Relaxed structures from a DFT study of the reaction Cl* + H* → HCl(g) (recombinative desorption; both atoms leave one Ge atom) with both atoms from the first of two neighbouring top atoms that aren't dimerised (GeH-Cl and GeH-H) on otherwise H-covered Ge(001)-2×1

They can include metastable forms and reference structures, such as a clean host or a free molecule. Learned potentials proposed many of the starting structures, and made any amorphous part.

A slab (Ge112H48), relaxed in r2SCAN+rVV10 with the first 64 atoms held:
160
Lattice="16.001 0 0 0 16.001 0 0 0 25" pbc="T T F"
H 2 0.829 6
H 6 0.829 6
H 10.001 0.829 6
H 14.001 0.829 6
H 2 3.171 6
H 6 3.171 6
H 10.001 3.171 6
H 14.001 3.171 6
H 2 4.829 6
H 6 4.829 6
H 10.001 4.829 6
H 14.001 4.829 6
H 2 7.171 6
H 6 7.171 6
H 10.001 7.171 6
H 14.001 7.171 6
H 2 8.83 6
H 6 8.83 6
H 10.001 8.83 6
H 14.001 8.83 6
H 2 11.172 6
H 6 11.172 6
H 10.001 11.172 6
H 14.001 11.172 6
H 2 12.83 6
H 6 12.83 6
H 10.001 12.83 6
H 14.001 12.83 6
H 2 15.172 6
H 6 15.172 6
H 10.001 15.172 6
H 14.001 15.172 6
Ge 2 2 7
Ge 6 2 7
Ge 10.001 2 7
Ge 14.001 2 7
Ge 2 6 7
Ge 6 6 7
Ge 10.001 6 7
Ge 14.001 6 7
Ge 2 10.001 7
Ge 6 10.001 7
Ge 10.001 10.001 7
Ge 14.001 10.001 7
Ge 2 14.001 7
Ge 6 14.001 7
Ge 10.001 14.001 7
Ge 14.001 14.001 7
Ge 0 2 8.414
Ge 4 2 8.414
Ge 8.001 2 8.414
Ge 12.001 2 8.414
Ge 0 6 8.414
Ge 4 6 8.414
Ge 8.001 6 8.414
Ge 12.001 6 8.414
Ge 0 10.001 8.414
Ge 4 10.001 8.414
Ge 8.001 10.001 8.414
Ge 12.001 10.001 8.414
Ge 0 14.001 8.414
Ge 4 14.001 8.414
Ge 8.001 14.001 8.414
Ge 12.001 14.001 8.414
Ge 4.032 0 9.822
Ge 7.966 0 9.821
Ge 12.031 0 9.823
Ge 15.968 0 9.824
Ge 4.033 3.999 9.82
Ge 7.972 4.002 9.826
Ge 12.021 4.004 9.829
Ge 15.975 3.998 9.818
Ge 4.035 8 9.82
Ge 7.964 8.001 9.822
Ge 12.035 8 9.817
Ge 15.976 8.001 9.82
Ge 4.034 12.001 9.821
Ge 7.972 11.999 9.826
Ge 12.021 11.997 9.829
Ge 15.975 12.003 9.818
Ge 2 0 11.148
Ge 9.998 0 11.147
Ge 2.003 3.998 11.147
Ge 2.005 8 11.148
Ge 10.004 8.001 11.14
Ge 2.002 12.003 11.147
Ge 9.994 4.019 11.176
Ge 9.994 11.983 11.176
Ge 5.999 0 11.32
Ge 13.998 0 11.323
Ge 6 3.999 11.317
Ge 14.004 3.986 11.306
Ge 5.997 8.001 11.323
Ge 14.004 8 11.311
Ge 6 12.002 11.318
Ge 14.004 12.014 11.306
Ge 2.001 1.999 12.511
Ge 9.994 2 12.513
Ge 2.007 5.999 12.508
Ge 9.977 6.038 12.543
Ge 2.007 10.002 12.508
Ge 9.977 9.964 12.543
Ge 2.001 14.001 12.512
Ge 9.993 14.001 12.513
Ge 6.003 2 12.78
Ge 13.998 1.999 12.787
Ge 6.016 5.995 12.777
Ge 14.026 5.989 12.755
Ge 6.016 10.006 12.778
Ge 14.025 10.012 12.755
Ge 6.002 14.002 12.78
Ge 13.998 14.001 12.787
Ge 11.907 5.946 14.04
Ge 11.906 10.055 14.041
Ge 0.119 2 14.071
Ge 3.884 1.999 14.069
Ge 8.116 2.008 14.076
Ge 11.875 1.997 14.072
Ge 0.126 5.996 14.068
Ge 3.893 5.998 14.061
Ge 8.101 6.103 14.12
Ge 8.101 9.899 14.12
Ge 0.126 10.004 14.068
Ge 3.892 10.003 14.06
Ge 0.119 14.001 14.071
Ge 3.884 14.001 14.069
Ge 8.115 13.994 14.076
Ge 11.875 14.004 14.072
Ge 0.754 0 15.333
Ge 3.249 0 15.33
Ge 8.743 0 15.334
Ge 11.239 0 15.337
Ge 0.758 3.998 15.332
Ge 3.253 4.002 15.328
Ge 8.721 4.037 15.309
Ge 11.22 3.988 15.338
Ge 0.759 8 15.323
Ge 3.257 8.001 15.32
Ge 11.646 8 15.317
Ge 0.758 12.002 15.332
Ge 3.253 11.998 15.328
Ge 8.72 11.965 15.309
Ge 11.219 12.013 15.338
Ge 8.228 8.001 15.758
H 10.045 7.999 15.76
H 12.253 8 16.732
H 0.217 -0.001 16.774
H 3.784 0.001 16.773
H 8.213 0 16.778
H 11.781 0 16.776
H 0.22 4.004 16.773
H 3.788 4.004 16.77
H 8.221 4.001 16.766
H 11.775 4.012 16.772
H 0.222 8 16.766
H 3.789 8.002 16.764
H 0.22 11.995 16.773
H 3.788 11.998 16.77
H 8.219 12 16.765
H 11.775 11.991 16.773
